Relaxed structures from a DFT study of gaseous SH(OiPr); name: hydrido(isopropoxo)sulfur

They can include metastable forms and fragments. An ion may have rearranged or come apart. Learned potentials proposed many of the starting structures.

The neutral form of SH(OiPr) (3 C, 8 H, 1 O and 1 S atoms, singlet), relaxed in ωB97X-D3(BJ):
13
pbc="F F F"
S 1.406 -1.085 1.947
H 1.751 0.152 2.362
C -1.344 -0.563 -0.737
C 0.051 -0.349 -0.172
C 0.529 1.089 -0.299
O -0.027 -0.741 1.22
H -1.656 -1.61 -0.611
H -1.361 -0.318 -1.811
H -2.07 0.083 -0.22
H 0.769 -1.024 -0.671
H 1.539 1.21 0.123
H -0.159 1.77 0.227
H 0.572 1.386 -1.359

The cation of SH(OiPr) (3 C, 8 H, 1 O and 1 S atoms, charge +1, doublet), relaxed in ωB97X-D3(BJ):
13
pbc="F F F"
S -1.615 -0.943 -1.25
H -2.875 -0.599 -1.617
C 0.919 0.968 -0.612
C -0.04 0.407 0.414
C 0.355 -0.904 1.053
O -1.406 0.249 -0.279
H 1.164 0.226 -1.389
H 0.523 1.881 -1.079
H 1.854 1.231 -0.094
H -0.322 1.159 1.163
H 1.249 -0.721 1.669
H 0.629 -1.667 0.307
H -0.434 -1.288 1.715

The anion of SH(OiPr) (3 C, 8 H, 1 O and 1 S atoms, charge -1, doublet), relaxed in ωB97X-D3(BJ):
13
pbc="F F F"
S -2.62 0.464 1.462
H -2.796 1.703 0.986
C 1.058 0.544 -1.104
C 0.06 0.193 0.014
C 0.3 -1.244 0.51
O -1.225 0.383 -0.457
H 0.893 -0.114 -1.975
H 0.903 1.585 -1.433
H 2.108 0.431 -0.771
H 0.28 0.872 0.874
H 1.33 -1.39 0.89
H 0.121 -1.957 -0.314
H -0.412 -1.471 1.319

The neutral form of S(OiPr) (3 C, 7 H, 1 O and 1 S atoms, doublet), relaxed in ωB97X-D3(BJ):
12
pbc="F F F"
S -1.827 -0.147 -2.172
C 1.187 0.784 0.043
C -0.229 0.277 -0.143
C -0.554 -0.931 0.714
O -0.344 -0.091 -1.549
H 1.384 1.633 -0.613
H 1.334 1.1 1.078
H 1.907 -0.007 -0.184
H -0.954 1.075 0.037
H -0.477 -0.67 1.772
H 0.144 -1.745 0.502
H -1.571 -1.277 0.516

The cation of S(OiPr) (3 C, 7 H, 1 O and 1 S atoms, charge +1, triplet), relaxed in ωB97X-D3(BJ):
12
pbc="F F F"
S 0.348 2.372 1.194
C 0.121 0.238 -1.327
C -0.515 -0.063 -0.006
C 0.234 -0.932 0.955
O -0.691 1.385 0.744
H -0.445 0.977 -1.894
H 1.161 0.552 -1.216
H 0.112 -0.696 -1.898
H -1.577 -0.293 -0.072
H 0.233 -1.94 0.529
H -0.255 -0.982 1.927
H 1.274 -0.617 1.063

The anion of S(OiPr) (3 C, 7 H, 1 O and 1 S atoms, charge -1, singlet), relaxed in ωB97X-D3(BJ):
12
pbc="F F F"
S -1.965 -0.221 -2.11
C 1.197 0.785 0.05
C -0.222 0.274 -0.189
C -0.542 -0.924 0.704
O -0.322 -0.051 -1.549
H 1.395 1.654 -0.582
H 1.342 1.065 1.099
H 1.92 0.003 -0.205
H -0.94 1.078 0.041
H -0.536 -0.642 1.764
H 0.199 -1.715 0.545
H -1.527 -1.306 0.434
